Relaxed structures from a DFT study of BF3 adsorbed on a free monolayer of h-BN

They can include metastable forms and reference structures, such as a clean host or a free molecule. Learned potentials proposed many of the starting structures, and made any amorphous part.

A slab (B26F3N25), relaxed in r2SCAN+rVV10 with the first atom held:
54
Lattice="12.5026 0 0 -6.2513 10.8276 0 0 0 17" pbc="T T F"
B 0 1.444 5.028
N 1.245 0.72 5.001
N 3.746 0.72 5.007
N 6.246 0.72 5.011
N 8.747 0.72 5.017
B 2.496 1.442 5.005
B 4.996 1.442 5.009
B 7.495 1.443 5.012
B 9.992 1.445 5.026
N -0.005 2.885 5.019
N 2.495 2.886 5.009
N 4.996 2.886 5.008
N 7.496 2.886 5.007
N 9.996 2.886 5
B -1.256 3.608 5.014
B 1.246 3.608 5.013
B 3.746 3.608 5.009
B 6.246 3.608 5.008
B 8.746 3.608 5.004
N -1.256 5.051 5.013
N 1.245 5.051 5.012
N 3.745 5.051 5.008
N 6.246 5.051 5.008
N 8.746 5.051 5.006
B -2.506 5.773 5.011
B -0.005 5.773 5.014
B 2.495 5.773 5.009
B 4.996 5.773 5.008
B 7.496 5.773 5.009
N -2.506 7.217 5.013
N -0.005 7.216 5.014
N 2.495 7.216 5.007
N 4.996 7.217 5.008
N 7.496 7.217 5.011
B -3.756 7.939 5.014
B -1.256 7.939 5.014
B 1.245 7.938 5.011
B 3.745 7.938 5.005
B 6.246 7.938 5.013
N -3.756 9.383 5.014
N -1.256 9.382 5.014
N 1.245 9.382 5.013
N 3.746 9.382 5
N 6.246 9.382 5.018
B -5.006 10.104 5.014
B -2.506 10.104 5.012
B -0.005 10.104 5.014
B 2.495 10.103 5.013
B 4.995 10.098 5.027
N 11.247 0.72 5.079
B 11.245 0.723 7.918
F 0.034 0.482 7.952
F 10.809 1.962 7.952
F 4.139 10.553 7.952

A slab (B26F3N25), relaxed in r2SCAN+rVV10 with the first atom held:
54
Lattice="12.5026 0 0 -6.2513 10.8276 0 0 0 17" pbc="T T F"
B 0 1.444 5.028
N 1.245 0.72 5.005
N 3.746 0.72 5.003
N 6.246 0.72 5.004
N 8.747 0.72 5.008
B 2.496 1.442 5.004
B 4.996 1.442 5.003
B 7.496 1.442 5.004
B 9.992 1.445 5.024
N -0.005 2.885 5.013
N 2.495 2.885 5.004
N 4.996 2.885 5.001
N 7.496 2.885 5.001
N 9.997 2.885 5.001
B -1.256 3.607 5.012
B 1.246 3.607 5.008
B 3.746 3.607 5.003
B 6.246 3.607 5.001
B 8.746 3.608 5.001
N -1.255 5.05 5.01
N 1.245 5.051 5.006
N 3.746 5.051 5.001
N 6.246 5.051 5
N 8.747 5.051 5.002
B -2.506 5.772 5.007
B -0.005 5.772 5.009
B 2.495 5.772 5.003
B 4.996 5.772 5.001
B 7.496 5.772 5.002
N -2.506 7.216 5.008
N -0.005 7.216 5.008
N 2.495 7.216 5.001
N 4.996 7.216 5.001
N 7.496 7.216 5.004
B -3.756 7.938 5.008
B -1.255 7.938 5.009
B 1.245 7.938 5.006
B 3.746 7.937 5
B 6.246 7.937 5.005
N -3.756 9.382 5.01
N -1.255 9.382 5.008
N 1.246 9.382 5.008
N 3.746 9.381 5
N 6.246 9.382 5.01
B -5.006 10.104 5.012
B -2.506 10.104 5.008
B -0.005 10.104 5.007
B 2.495 10.103 5.009
B 4.996 10.098 5.024
N 11.247 0.72 5.079
F -0.038 0.234 7.946
B 11.242 0.717 7.91
F 11.049 2.016 7.946
F 3.962 10.727 7.943
